Relaxed point defects in SiTe4O4F20 (I-4)

Each is one defect in a periodic cell, named by the atoms that it adds and removes. Nearby atoms may have rearranged, and its site needn't be the most stable one. Unless it was free, the lattice is the bulk crystal's, which may come from another functional.

I in place of one Te atom (F40IO8Si2Te7, charge -1), loosely relaxed in r2SCAN+rVV10:
58
Lattice="6.5446 -6.5446 2.6513 6.5446 6.5446 2.6513 0 0 10.6051" pbc="T T T"
O 1.095 0.327 1.165
F 3.139 2.373 1.958
F 3.55 -0.329 2.651
F 5.677 3.173 2.691
F 8.124 3.654 3.35
F 4.974 -3.573 3.358
F 10.102 -1.504 4.519
F 2.915 1.497 4.61
F 3.345 -0.961 5.347
Si 0.022 0 5.303
F 9.669 0.944 5.263
Si 13.052 0.001 5.432
F 6.256 3.315 5.439
F 6.784 -3.278 5.452
F 8.083 -0.923 6.032
F 4.311 -3.68 6.148
Te 9.904 -0.665 6.148
F 8.76 3.637 6.098
Te 3.091 0.638 6.226
F 4.909 0.918 6.161
O 11.732 -0.396 6.332
O 1.234 0.355 6.315
O 6.202 -5.322 6.952
Te 5.9 -3.476 7.044
F 10.027 -2.267 7.043
F 7.427 1.648 7.049
Te 7.184 3.468 7.015
O 6.923 5.32 6.954
F 5.594 -1.665 7.11
F 2.904 2.243 7.094
F 3.266 -0.239 7.823
F 9.64 0.195 7.759
F 7.472 -3.202 7.966
F 5.62 3.225 7.959
F 8.088 3.594 8.618
F 5.031 -3.66 8.66
F 10.207 -1.526 9.888
F 3.023 1.612 9.851
F 3.505 -0.992 10.542
F 9.777 0.924 10.552
F 6.878 -3.38 10.804
F 6.318 3.347 10.759
F 4.365 -3.641 11.428
F 8.213 -0.922 11.43
F 5.126 0.939 11.414
F 8.777 3.778 11.407
Te 10.026 -0.641 11.497
O 11.877 -0.356 11.599
I 3.235 0.666 11.578
O 6.109 -5.348 12.328
O 6.835 5.348 12.307
Te 5.929 -3.495 12.381
F 10.215 -2.214 12.411
F 5.741 -1.672 12.379
F 7.59 1.725 12.35
Te 7.22 3.528 12.353
F 9.837 0.286 13.07
F 7.483 -3.259 13.345

I in place of one Te atom (F80IO16Si4Te15, charge +1), loosely relaxed in r2SCAN+rVV10:
116
Lattice="6.5446 6.5446 7.9538 -6.5446 6.5446 7.9538 0 -13.0892 5.3025" pbc="T T T"
F -0.278 -3.241 2.784
O 0.357 -1.219 4.284
O -0.351 1.221 4.285
F 0.922 -4.89 4.405
Te 0.633 -3.079 4.372
Te -0.646 3.073 4.374
F 2.916 1.529 4.609
F -0.93 -3.332 5.31
Si -0.007 -0.003 5.299
F -3.341 0.919 5.275
F 0.918 3.334 5.311
F 1.539 -2.914 5.967
F -1.548 2.917 5.974
F -4.324 3.655 6.101
Te -3.083 -0.645 6.219
Te 3.068 0.639 6.229
O -1.23 -0.354 6.301
O 1.22 0.359 6.299
F -2.884 -2.214 7.145
F 2.875 2.22 7.139
F 3.615 5.008 7.269
F 3.248 -0.283 7.803
F -3.257 0.283 7.794
F 3.202 -5.626 7.922
F -3.221 5.653 7.95
F 5.626 3.222 7.954
F 0.28 -9.848 8.093
F -0.284 -3.249 8.093
F 0.263 3.276 8.099
F -4.998 3.635 8.609
F -2.212 -10.214 8.742
F 2.21 -2.878 8.748
F 1.646 -7.472 8.83
F -1.665 -5.622 8.848
F -2.224 2.905 8.75
F 1.619 5.627 8.82
Te 3.459 -7.181 8.87
Te -3.478 -5.901 8.87
Te 3.431 5.903 8.868
O 5.31 6.192 8.929
I -3.547 7.174 8.874
O -5.331 6.893 8.954
O 0.35 -1.22 9.592
O -0.362 1.232 9.597
F -0.932 -8.203 9.714
F 0.918 -4.889 9.718
Te 0.637 -3.073 9.671
Te -0.648 3.079 9.68
F -0.958 4.904 9.711
F 3.658 -8.758 9.793
F -3.68 -4.341 9.82
F 3.652 4.337 9.788
F -2.926 -1.541 9.923
F 2.909 1.551 9.925
F -3.345 6.275 10.424
F 3.284 6.83 10.441
F -3.308 -6.809 10.471
F 3.291 -6.265 10.453
F -0.927 -3.335 10.616
F 3.332 -0.914 10.589
Si -0.004 0.002 10.599
F -3.343 0.931 10.576
F 0.909 3.366 10.619
F 1.533 -2.918 11.277
F -1.557 2.942 11.275
F 4.336 -3.665 11.394
F -4.342 3.677 11.389
F -4.896 -0.921 11.481
Te -3.082 -0.632 11.518
Te 3.069 0.651 11.528
F 4.883 0.935 11.486
O -1.231 -0.351 11.603
O 1.216 0.364 11.605
Te 5.9 -3.431 12.311
F -2.89 -2.212 12.445
F 5.624 -1.624 12.376
F 2.871 2.222 12.453
F -3.623 -5.012 12.61
F 3.624 5.006 12.568
F 3.243 -0.274 13.108
F -3.258 0.278 13.102
Si 6.474 -6.563 13.178
F 3.202 -5.624 13.226
F -3.211 5.632 13.219
F -5.615 -3.216 13.26
F -0.3 -3.271 13.405
F 0.273 3.252 13.394
F -0.275 9.839 13.386
F 5.018 -3.633 13.913
F 2.206 -2.898 14.049
F -2.218 2.879 14.049
F 1.647 5.619 14.127
F -1.663 7.476 14.128
F -1.764 -5.628 14.172
O 0.347 -1.229 14.898
O -0.358 1.224 14.894
O 0.403 11.86 14.891
F 0.888 -4.901 15.011
Te 0.637 -3.075 14.977
Te -0.647 3.079 14.973
F -0.932 4.893 15.014
F 0.922 8.172 15.019
Te 0.644 9.979 14.964
F -3.715 -4.372 15.091
F -2.932 -1.559 15.229
F 2.911 1.546 15.228
F -0.937 -3.351 15.91
F 3.328 -0.929 15.901
Si -0.008 0.002 15.899
F 0.915 3.336 15.919
F 1.531 -2.939 16.581
F -1.545 2.917 16.577
O -1.231 -0.361 16.905
O 1.216 0.348 16.912
F 0.285 3.273 18.696
O -0.306 1.25 20.183

I in place of one Te atom (F80IO16Si4Te15, atomic moments summing to 0.9 μB), loosely relaxed in r2SCAN+rVV10:
116
Lattice="6.5446 6.5446 7.9538 -6.5446 6.5446 7.9538 0 -13.0892 5.3025" pbc="T T T"
Si -0.018 0.001 0.053
F -0.279 -3.247 2.809
O 0.356 -1.221 4.309
O -0.356 1.228 4.311
F 0.924 -4.889 4.431
Te 0.641 -3.074 4.389
Te -0.64 3.081 4.394
F 2.905 1.519 4.618
F -0.922 -3.333 5.33
Si -0.001 0.003 5.314
F -3.338 0.929 5.299
F 0.924 3.341 5.336
F 1.542 -2.918 5.99
F -1.54 2.925 5.996
F -4.341 3.678 6.116
Te -3.077 -0.634 6.241
Te 3.075 0.637 6.231
O -1.224 -0.35 6.32
O 1.223 0.354 6.32
F 2.882 2.216 7.147
F -2.88 -2.205 7.167
F 3.618 5.008 7.305
F 3.254 -0.275 7.814
F -3.253 0.289 7.819
F -3.19 5.581 7.911
F 3.214 -5.612 7.954
F 5.617 3.214 7.987
F 0.285 -9.831 8.12
F -0.271 -3.241 8.109
F 0.297 3.248 8.109
F -5 3.615 8.648
F -2.213 -10.204 8.773
F -1.647 -5.606 8.84
F 2.22 -2.873 8.765
F -2.198 2.894 8.767
F 1.661 -7.461 8.851
Te 3.475 -7.174 8.895
Te -3.462 -5.887 8.885
F 1.63 5.624 8.851
Te 3.444 5.904 8.909
I -3.433 7.199 8.88
O 5.299 6.183 9.002
O -5.351 6.898 9.042
O 0.362 -1.216 9.61
O -0.346 1.231 9.611
F -0.923 -8.193 9.737
F 0.928 -4.884 9.732
Te 0.648 -3.069 9.689
Te -0.624 3.084 9.69
F -0.884 4.902 9.72
F 3.67 -8.748 9.818
F -3.659 -4.309 9.799
F 3.639 4.327 9.826
F -2.912 -1.531 9.941
F 2.926 1.542 9.937
F -3.282 -6.798 10.469
F 3.298 -6.257 10.476
F -3.217 6.253 10.505
F 3.262 6.823 10.486
F -0.916 -3.328 10.63
F 3.346 -0.919 10.601
Si 0.007 0.007 10.616
F -3.332 0.932 10.6
F 0.936 3.337 10.639
F 1.548 -2.913 11.29
F -1.531 2.939 11.289
F 4.336 -3.653 11.444
F -4.331 3.667 11.418
F -4.884 -0.918 11.502
Te -3.07 -0.63 11.542
Te 3.083 0.645 11.54
F 4.898 0.927 11.501
O -1.217 -0.345 11.621
O 1.231 0.359 11.621
O 6.172 -5.318 12.309
Te 5.902 -3.464 12.38
F 5.63 -1.646 12.413
F -3.645 -4.97 12.526
F -2.871 -2.202 12.468
F 2.886 2.217 12.465
F 3.625 5.006 12.596
F 3.257 -0.275 13.121
F -3.246 0.291 13.121
F 3.201 -5.622 13.265
F -5.626 -3.212 13.329
F -3.205 5.613 13.255
F -0.261 -3.232 13.406
F 0.285 3.259 13.422
F -0.284 9.866 13.421
F 4.991 -3.608 13.976
F -1.564 -5.616 14.077
F 2.225 -2.866 14.069
F -2.208 2.886 14.074
F -1.657 7.475 14.135
F 1.653 5.628 14.153
O 0.361 -1.214 14.918
O -0.35 1.233 14.919
O 0.356 11.878 14.946
F 0.94 -4.88 15.03
Te 0.652 -3.067 14.991
Te -0.637 3.085 15.001
F -0.923 4.899 15.039
F 0.915 8.207 15.031
Te 0.638 10.022 15.003
F -3.599 -4.266 15.146
F -2.906 -1.526 15.245
F 2.921 1.552 15.234
F -0.914 -3.341 15.924
F 3.343 -0.909 15.904
Si 0.006 0.009 15.924
F 0.924 3.348 15.946
F 1.545 -2.91 16.596
F -1.535 2.928 16.604
O -1.217 -0.346 16.931
O 1.231 0.367 16.926
F 0.286 3.245 18.757

I in place of one Te atom (F40IO8Si2Te7, charge +1), loosely relaxed in HSE06:
58
Lattice="6.5446 -6.5446 2.6513 6.5446 6.5446 2.6513 0 0 10.6051" pbc="T T T"
O 1.242 0.338 0.986
F 2.845 2.152 1.826
F 3.211 -0.274 2.455
F 5.621 3.199 2.655
F 5.035 -3.609 3.318
F 8.084 3.615 3.31
F 2.925 1.521 4.62
F 10.176 -1.529 4.657
F 3.35 -0.919 5.278
F 9.77 0.924 5.296
F 6.85 -3.303 5.47
F 6.268 3.302 5.455
F 4.363 -3.666 6.109
F 8.744 3.684 6.104
F 8.195 -0.906 6.195
Te 9.996 -0.625 6.248
Te 3.08 0.63 6.225
F 4.883 0.916 6.181
O 11.869 -0.34 6.291
O 1.237 0.34 6.31
O 6.212 -5.311 6.972
Te 5.919 -3.463 7.043
Te 7.18 3.465 7.034
O 6.899 5.316 6.965
F 5.638 -1.656 7.073
F 7.472 1.661 7.063
F 10.222 -2.191 7.156
F 2.878 2.189 7.16
F 3.258 -0.278 7.811
F 9.855 0.295 7.815
F 7.472 -3.193 7.981
F 5.626 3.194 7.971
Si 6.544 6.542 7.965
F 5.017 -3.611 8.636
F 8.081 3.616 8.626
F 10.159 -1.538 9.941
F 2.941 1.522 9.966
F 3.343 -0.893 10.605
F 9.739 0.922 10.593
F 6.837 -3.258 10.765
F 6.248 3.27 10.764
F 4.356 -3.647 11.416
F 8.749 3.64 11.415
F 8.2 -0.917 11.5
Te 10.009 -0.632 11.529
I 3.015 0.62 11.52
F 4.787 0.902 11.516
O 11.857 -0.351 11.61
O 6.251 -5.288 12.254
Te 5.921 -3.437 12.331
Te 7.183 3.434 12.326
O 6.934 5.302 12.258
F 5.62 -1.629 12.381
F 7.431 1.626 12.377
F 10.207 -2.202 12.455
F 9.837 0.278 13.107
F 7.481 -3.191 13.27
Si 13.025 -0.021 15.842

I in place of one Te atom (F40IO8Si2Te7, charge -1), relaxed in HSE06:
58
Lattice="6.5446 -6.5446 2.6513 6.5446 6.5446 2.6513 0 0 10.6051" pbc="T T T"
O 1.025 0.308 1.217
F 3.377 2.278 1.864
F 3.946 -0.217 2.679
F 5.716 3.129 2.787
F 8.173 3.676 3.329
F 5.007 -3.555 3.353
F 10.021 -1.492 4.482
F 2.856 1.489 4.633
F 9.6 0.961 5.228
F 3.32 -0.962 5.326
F 6.842 -3.271 5.487
Si 12.999 -0.016 5.501
F 6.18 3.35 5.454
F 7.995 -0.874 5.929
F 4.361 -3.675 6.117
Te 9.81 -0.648 6.1
F 4.87 0.908 6.137
F 8.682 3.687 6.089
Te 3.065 0.613 6.229
O 11.621 -0.4 6.326
O 1.222 0.307 6.339
O 6.24 -5.284 6.994
Te 5.917 -3.449 7.049
F 9.884 -2.26 6.97
F 7.375 1.666 6.993
Te 7.124 3.477 7.014
O 6.849 5.319 6.994
F 5.603 -1.647 7.081
F 2.877 2.196 7.121
F 9.51 0.181 7.712
F 3.274 -0.272 7.81
Si 6.538 -6.529 7.979
F 7.448 -3.142 8.012
F 5.585 3.196 7.973
F 5.004 -3.612 8.633
F 8.046 3.563 8.599
F 10.193 -1.492 9.888
F 3.296 1.553 9.954
F 3.846 -0.978 10.536
F 9.738 0.952 10.515
F 6.908 -3.475 10.808
F 6.258 3.328 10.821
F 4.402 -3.624 11.432
F 8.186 -0.881 11.384
F 5.203 0.897 11.427
F 8.712 3.824 11.398
Te 9.988 -0.592 11.477
O 11.826 -0.288 11.6
I 3.389 0.577 11.602
O 6.062 -5.393 12.35
Te 5.964 -3.549 12.384
F 10.172 -2.153 12.399
F 5.87 -1.727 12.379
F 7.592 1.744 12.361
Te 7.195 3.534 12.384
O 6.762 5.327 12.361
F 9.783 0.34 13.035
F 7.527 -3.369 13.331
